Relaxed crystal structures

Pb3O4 (Pbam), relaxed in HSE06:
{"group": "Pbam", "cell": {"a": 7.157, "b": 9.942, "c": 3.438}, "sites": [["Pb", "2a", 0, 0, 0], ["Pb", "4h", 0.0334, 0.3073, 0.5], ["O", "4g", 0.1548, 0.1845, 0], ["O", "4h", 0.1443, 0.9041, 0.5]]}

Rb2Pb4O7 (P-1), relaxed in HSE06:
{"group": "P-1", "cell": {"a": 6.669, "b": 7.401, "c": 10.553, "alpha": 101.99, "beta": 99.09, "gamma": 90.04}, "sites": [["Rb", "2i", 0.0761, 0.3289, 0.3147], ["Rb", "2i", 0.4193, 0.6719, 0.6876], ["Pb", "2i", 0.0929, 0.8515, 0.3773], ["Pb", "2i", 0.2404, 0.1107, 0.9612], ["Pb", "2i", 0.2663, 0.6693, 0.0662], ["Pb", "2i", 0.4042, 0.1491, 0.6221], ["O", "2i", 0.0468, 0.8481, 0.1723], ["O", "2i", 0.149, 0.9386, 0.5939], ["O", "2i", 0.1545, 0.3332, 0.6202], ["O", "2i", 0.2275, 0.8143, 0.9077], ["O", "2i", 0.341, 0.6646, 0.3668], ["O", "2i", 0.3523, 0.0614, 0.407], ["O", "2i", 0.4602, 0.1534, 0.8275]]}

Pb2PtO4 (P42/mbc), relaxed in HSE06:
{"group": "P4_2/mbc", "cell": {"a": 8.649, "c": 6.26}, "sites": [["Pb", "8h", 0.1383, 0.1611, 0], ["Pt", "4d", 0, 0.5, 0.25], ["O", "8g", 0.3361, 0.8361, 0.25], ["O", "8h", 0.0968, 0.612, 0]]}

Rb2Pb2Pt2O7 (P-1), relaxed in HSE06:
{"group": "P-1", "cell": {"a": 6.343, "b": 7.125, "c": 10.099, "alpha": 99.26, "beta": 99.02, "gamma": 89.95}, "sites": [["Rb", "2i", 0.0765, 0.3518, 0.3153], ["Rb", "2i", 0.4176, 0.6473, 0.6834], ["Pt", "2i", 0.0956, 0.8749, 0.3852], ["Pb", "2i", 0.2401, 0.1062, 0.9601], ["Pb", "2i", 0.272, 0.6526, 0.0839], ["Pt", "2i", 0.4026, 0.1252, 0.6141], ["O", "2i", 0.0502, 0.8446, 0.185], ["O", "2i", 0.1483, 0.9399, 0.5928], ["O", "2i", 0.1537, 0.3013, 0.6168], ["O", "2i", 0.2281, 0.7988, 0.911], ["O", "2i", 0.3443, 0.6983, 0.3768], ["O", "2i", 0.3517, 0.0614, 0.4063], ["O", "2i", 0.4574, 0.1542, 0.8146]]}

Pb2CrO5 (C2/m), relaxed in HSE06:
{"group": "C2/m", "cell": {"a": 14.08, "b": 5.76, "c": 7.236, "beta": 114.07}, "sites": [["Pb", "4i", 0.0219, 0, 0.2622], ["Pb", "4i", 0.3599, 0, 0.8981], ["Cr", "4i", 0.327, 0, 0.3441], ["O", "4g", 0, 0.2478, 0], ["O", "4i", 0.202, 0, 0.2875], ["O", "4i", 0.3931, 0, 0.5907], ["O", "8j", 0.1451, 0.2728, 0.7559]]}

Pb3GeO5 (P21), relaxed in HSE06:
{"group": "P2_1", "cell": {"a": 5.406, "b": 10.66, "c": 5.609, "beta": 93.5}, "sites": [["Pb", "2a", -0.0011, 0, 0.0158], ["Pb", "2a", 0.0326, 0.7297, 0.4944], ["Pb", "2a", 0.4694, 0.2426, 0.0642], ["Ge", "2a", 0.4613, 0.0102, 0.5614], ["O", "2a", 0.1415, 0.6851, 0.8809], ["O", "2a", 0.223, 0.5492, 0.3855], ["O", "2a", 0.3109, 0.0714, 0.8081], ["O", "2a", 0.3232, 0.0879, 0.3089], ["O", "2a", 0.4196, 0.848, 0.5435]]}
